Relaxed structures from a DFT study of a free-standing (101) film of 5 cation layers cut from tetragonal (P42/nmc) Hf0.5Zr0.5O2; indexed on a 3.6 × 3.6 × 5.2 Å cell, Hf and Zr in alternate planes, with 3 H2O taken up on each face per 45 Å² cell

They can include metastable forms, forms that only their symmetry keeps from distorting, and reference structures, such as a clean host or a free molecule. Many lattices were held, and may come from another functional. Learned potentials proposed many of the starting structures, and made any amorphous part.

A film (12 H, 10 Hf, 46 O and 10 Zr atoms), relaxed in r2SCAN+rVV10:
78
Lattice="7.1594 0 0 3.5797 6.2971 0 0 0 31.9" pbc="T T F"
H 1.724 0.972 7.001
H 4.728 1.66 7.272
H 7.942 3.116 7.46
O 1.937 1.701 7.592
H 6.418 2.911 7.566
O 7.11 3.614 7.636
O 5.497 1.414 7.801
H 6.836 0.061 7.993
H 7.317 6.156 7.999
O 3.837 6.07 8.717
O 7.144 6.184 8.946
O 9.024 3.604 9.417
O 5.254 3.547 9.52
Zr 1.775 1.323 9.605
Zr 5.265 1.387 9.892
Hf 7.131 4.259 9.884
Hf 3.553 4.48 10.067
O 7.168 2.082 10.293
O 3.476 2.022 10.58
O 5.288 5.846 10.781
O 9.107 5.834 10.781
O 7.202 4.269 11.897
O 3.592 4.293 12.075
O 5.373 1.689 12.269
O 1.726 1.616 12.457
Zr 5.322 5.692 12.836
Hf 3.536 2.397 12.907
Zr 8.941 5.632 12.853
Hf 7.128 2.488 12.994
O 3.583 0.172 13.429
O 7.104 0.19 13.504
O 5.471 3.817 13.792
O 8.895 3.798 13.806
O 3.614 2.314 14.942
O 7.153 2.313 15.019
O 8.926 5.942 15.311
O 5.346 5.957 15.27
Zr 5.355 3.652 15.826
Hf 7.138 0.446 15.912
Hf 3.551 0.466 15.897
Zr 8.912 3.662 15.862
O 7.126 4.514 16.436
O 3.564 4.474 16.459
O 1.821 1.778 16.746
O 5.373 1.782 16.775
O 3.567 0.301 17.946
O 7.228 0.293 17.952
O 8.879 3.943 18.243
O 5.384 3.965 18.304
Zr 1.767 1.633 18.785
Zr 5.317 1.676 18.807
Hf 3.537 4.709 18.894
Hf 7.139 4.786 18.907
O 3.533 2.536 19.215
O 7.142 2.444 19.484
O 8.971 6.064 19.686
O 5.449 6.119 19.829
O 3.605 4.549 20.933
O 7.258 4.579 20.992
O 5.222 2.017 21.168
O 1.824 2.061 21.353
Hf 7.054 2.669 21.733
Zr 8.915 5.969 21.702
Zr 5.35 6.051 21.851
Hf 3.551 2.801 22.141
O 7.091 0.581 22.203
O 3.612 0.502 22.357
O 5.264 4.137 22.849
O 9.329 4.381 23.017
H 8.631 3.957 23.571
H 5.728 3.865 23.662
O 7.295 2.894 23.773
O 3.515 2.344 24.142
H 7.577 2.091 24.231
O 1.738 0.465 24.261
H 2.501 1.13 24.33
H 3.346 3.102 24.709
H 5.501 6.067 24.899

A film (12 H, 10 Hf, 46 O and 10 Zr atoms), relaxed in r2SCAN+rVV10:
78
Lattice="7.1594 0 0 3.5797 6.2971 0 0 0 31.3" pbc="T T F"
H 2.066 1.022 6.978
H 4.287 3.782 7.006
H 4.812 1.817 7.275
H 2.857 3.11 7.348
O 1.918 1.786 7.543
O 3.459 3.91 7.478
O 5.213 1.126 7.803
H 6.846 0.062 7.978
H 3.899 0.071 8.081
O 6.771 5.979 8.645
O 3.627 6.273 8.875
O 5.455 3.531 9.339
O 8.923 3.622 9.355
Zr 1.833 1.329 9.559
Hf 3.644 4.333 9.799
Zr 5.489 1.407 9.855
Hf 7.19 4.423 9.971
O 3.584 2.082 10.273
O 7.269 2.121 10.483
O 5.332 5.795 10.7
O 8.75 5.838 10.683
O 3.507 4.272 11.816
O 7.114 4.304 11.985
O 5.381 1.678 12.186
O 1.825 1.594 12.32
Hf 7.212 2.411 12.833
Zr 8.918 5.619 12.763
Zr 5.377 5.666 12.752
Hf 3.593 2.468 12.851
O 3.593 0.199 13.389
O 7.125 0.155 13.363
O 5.275 3.792 13.704
O 8.965 3.763 13.683
O 3.559 2.316 14.887
O 7.217 2.284 14.867
O 8.896 5.884 15.155
O 5.358 5.951 15.226
Zr 8.917 3.604 15.744
Hf 7.083 0.421 15.765
Hf 3.57 0.467 15.816
Zr 5.278 3.624 15.753
O 3.512 4.522 16.328
O 7.107 4.39 16.4
O 5.379 1.743 16.596
O 1.926 1.778 16.74
O 3.883 0.176 17.827
O 7.114 0.367 17.807
O 5.206 3.803 18.093
O 8.94 3.944 18.29
Hf 6.985 4.657 18.648
Zr 5.313 1.559 18.709
Zr 1.651 1.702 18.771
Hf 3.542 4.835 18.815
O 7.046 2.572 19.308
O 5.401 6.029 19.377
O 3.516 2.218 19.477
O 9.374 6.177 19.898
O 4.068 4.371 20.743
O 7.168 4.775 20.691
O 1.533 1.727 21.079
O 5.451 1.977 21.468
Zr 5.403 5.878 21.48
Hf 3.397 2.641 21.696
Hf 7.171 2.998 21.771
Zr 8.851 6.014 21.893
O 3.458 0.581 22.195
O 9.019 4.008 22.302
O 3.701 6.182 22.64
O 6.013 4.407 22.892
H 7.446 0.679 23.234
H 5.326 3.941 23.426
O 7.371 2.149 23.678
O 3.939 2.923 23.672
O 5.201 0.549 24.088
H 4.485 1.221 24.106
H 3.323 3.507 24.123
H 5.991 1.111 24.249
H 7.907 2.617 24.322

A film (12 H, 10 Hf, 46 O and 10 Zr atoms), relaxed in r2SCAN+rVV10:
78
Lattice="7.1594 0 0 3.5797 6.2971 0 0 0 31.7" pbc="T T F"
H 2.085 1.032 7
H 4.421 3.719 7.178
H 4.639 1.725 7.356
H 2.933 3.146 7.396
O 3.551 3.926 7.534
O 1.976 1.793 7.578
O 5.209 1.146 7.865
H 6.863 0.054 8.018
H 3.922 0.041 8.152
O 6.776 5.965 8.7
O 0.049 0.001 8.922
O 5.477 3.547 9.426
O 8.946 3.645 9.383
Zr 1.859 1.339 9.59
Zr 5.516 1.429 9.911
Hf 3.66 4.353 9.862
Hf 7.222 4.428 10.034
O 3.598 2.089 10.307
O 7.31 2.136 10.541
O 8.772 5.851 10.741
O 5.327 5.825 10.761
O 3.495 4.273 11.874
O 7.121 4.321 12.047
O 5.403 1.708 12.229
O 1.859 1.613 12.417
Zr 8.965 5.634 12.815
Zr 5.418 5.699 12.809
Hf 7.235 2.425 12.89
Hf 3.628 2.484 12.939
O 7.155 0.182 13.41
O 3.646 0.21 13.454
O 5.252 3.823 13.758
O 8.96 3.794 13.767
O 7.114 2.32 14.919
O 3.572 2.32 14.969
O 5.397 5.961 15.232
O 8.968 5.939 15.275
Zr 5.379 3.653 15.79
Zr 8.979 3.668 15.826
Hf 3.602 0.459 15.876
Hf 7.187 0.463 15.855
O 3.609 4.514 16.4
O 7.167 4.476 16.428
O 1.76 1.781 16.704
O 5.342 1.788 16.739
O 3.51 0.296 17.916
O 7.16 0.304 17.899
O 9.011 3.946 18.201
O 5.349 3.963 18.272
Zr 1.81 1.64 18.738
Zr 5.405 1.687 18.775
Hf 7.196 4.71 18.854
Hf 3.592 4.789 18.865
O 7.201 2.531 19.188
O 3.579 2.449 19.456
O 8.926 6.069 19.646
O 5.284 6.127 19.775
O 7.15 4.542 20.896
O 3.478 4.578 20.947
O 5.487 2.057 21.128
O 1.758 2.06 21.353
Zr 8.965 5.944 21.653
Hf 3.681 2.692 21.756
Zr 5.369 6.078 21.796
O 3.655 0.57 22.143
Hf 7.17 2.786 22.103
O 7.089 0.515 22.29
O 5.389 4.135 22.779
O 8.584 4.337 22.984
H 9.212 3.971 23.636
H 5.278 4.202 23.732
O 3.334 2.708 23.816
O 1.835 0.432 24.078
H 2.519 1.143 24.111
O 7.05 2.367 24.101
H 1.007 0.947 24.237
H 4.077 2.588 24.415
H 7.278 3.083 24.7

A film (12 H, 10 Hf, 46 O and 10 Zr atoms), relaxed in r2SCAN+rVV10:
78
Lattice="7.1594 0 0 3.5797 6.2971 0 0 0 31.8" pbc="T T F"
H 1.751 0.925 6.986
H 4.745 1.568 7.214
H 7.938 3.071 7.433
H 6.417 2.837 7.518
O 1.951 1.655 7.58
O 7.095 3.555 7.591
O 5.503 1.332 7.761
H 7.373 6.099 7.991
H 10.431 6.293 7.97
O 3.874 5.981 8.665
O 7.174 6.126 8.934
O 8.998 3.579 9.402
O 5.204 3.473 9.459
Zr 1.748 1.261 9.581
Zr 5.226 1.337 9.849
Hf 7.071 4.181 9.836
Hf 3.529 4.432 10.047
O 7.133 2.023 10.174
O 3.44 1.965 10.569
O 5.315 5.759 10.737
O 9.193 5.839 10.788
O 7.267 4.183 11.834
O 3.63 4.235 12.072
O 5.364 1.716 12.26
O 1.629 1.56 12.381
Hf 3.452 2.311 12.848
Zr 8.898 5.583 12.82
Zr 5.266 5.668 12.796
Hf 7.089 2.48 13.019
O 3.539 0.15 13.241
O 7.057 0.135 13.546
O 8.905 3.736 13.777
O 5.615 3.887 13.838
O 3.679 2.255 14.865
O 7.215 2.278 15.064
O 8.798 5.903 15.251
O 5.354 6.029 15.322
Hf 7.031 0.367 15.84
Zr 5.318 3.656 15.83
Zr 8.853 3.663 15.831
Hf 3.522 0.512 16
O 3.515 4.502 16.274
O 7.099 4.468 16.553
O 5.336 1.757 16.74
O 2.032 1.9 16.855
O 7.205 0.295 17.881
O 3.677 0.291 18.042
O 5.226 3.949 18.249
O 8.965 4.045 18.377
Zr 5.318 1.672 18.775
Zr 1.765 1.723 18.855
Hf 7.049 4.689 18.897
Hf 3.542 4.859 19.002
O 7.104 2.544 19.186
O 3.581 2.47 19.577
O 5.363 6.096 19.719
O 9.172 6.241 19.894
O 7.158 4.569 20.942
O 3.695 4.62 21.072
O 1.657 2.107 21.199
O 5.418 2.127 21.496
Zr 5.374 5.984 21.74
Hf 3.474 2.723 21.844
Zr 9.001 6.154 21.899
O 3.523 0.611 22.207
Hf 7.163 2.852 22.219
O 7.268 0.567 22.424
O 8.926 4.196 22.865
O 5.779 4.42 23.101
H 5.127 4.034 23.718
H 9.009 4.262 23.822
O 3.838 2.763 23.899
O 5.329 0.502 24.173
H 4.645 1.214 24.202
O 7.284 2.439 24.22
H 6.157 1.012 24.345
H 3.104 2.697 24.518
H 7.041 3.154 24.814

A film (12 H, 10 Hf, 46 O and 10 Zr atoms), relaxed in r2SCAN+rVV10:
78
Lattice="7.1594 0 0 3.5797 6.2971 0 0 0 31.4" pbc="T T F"
H 5.142 0.839 7.01
O 5.073 1.636 7.544
H 6.332 2.698 7.487
H 2.892 1.814 7.619
H 7.922 2.777 7.598
O 7.102 3.282 7.756
H 0.243 0.109 7.919
O 2.113 1.372 7.989
H 6.929 6.281 8.227
O 7.066 0.07 8.822
O 7.584 5.868 8.825
O 4.993 3.496 9.299
Zr 5.178 1.292 9.618
O 8.907 3.561 9.758
Hf 6.835 4.234 9.855
Zr 1.559 1.43 10.005
Hf 3.447 4.577 10.085
O 6.846 2.205 10.517
O 5.321 5.723 10.587
O 3.515 1.652 10.688
O 9.363 6.007 10.971
O 3.945 4.03 11.936
O 7.131 4.469 11.865
O 1.495 1.501 12.216
O 5.321 1.628 12.827
Zr 5.262 5.568 12.768
Hf 3.327 2.317 12.87
Hf 7.048 2.649 12.964
Zr 8.755 5.769 12.96
O 3.318 0.279 13.539
O 8.926 3.75 13.552
O 3.541 5.999 13.697
O 5.832 4.009 14.01
O 7.581 2.048 14.842
O 3.582 2.537 14.883
O 8.679 5.825 15.192
Zr 8.848 3.602 15.719
Hf 6.929 0.375 15.848
O 5.352 5.952 15.796
Hf 3.505 0.687 15.948
Zr 5.165 3.788 15.99
O 5.38 1.779 16.544
O 3.323 4.621 16.53
O 7.139 4.015 16.681
O 2.249 2.032 16.975
O 4.053 0.081 17.821
O 7.158 0.56 17.882
O 5.107 3.835 18.179
Zr 5.292 1.617 18.763
O 8.951 3.987 18.765
Hf 6.955 4.692 18.781
Zr 1.608 1.838 18.948
Hf 3.515 5.006 18.935
O 5.425 6.104 19.434
O 6.941 2.662 19.495
O 3.559 2.059 19.661
O 5.869 0.046 20.034
O 4.112 4.404 20.797
O 7.178 4.898 20.818
O 1.514 1.807 21.171
Zr 5.405 5.96 21.574
O 5.452 2.044 21.724
Hf 3.406 2.717 21.82
Hf 7.164 3.096 21.896
Zr 8.83 6.124 22.023
O 3.419 0.667 22.357
O 9.031 4.096 22.394
O 3.699 6.237 22.736
O 6 4.494 23
H 7.45 0.75 23.313
H 5.31 4.031 23.535
O 7.415 2.212 23.78
O 3.926 3.021 23.801
O 5.208 0.621 24.226
H 4.501 1.303 24.245
H 3.312 3.619 24.238
H 6.007 1.168 24.38
H 8.044 2.603 24.39
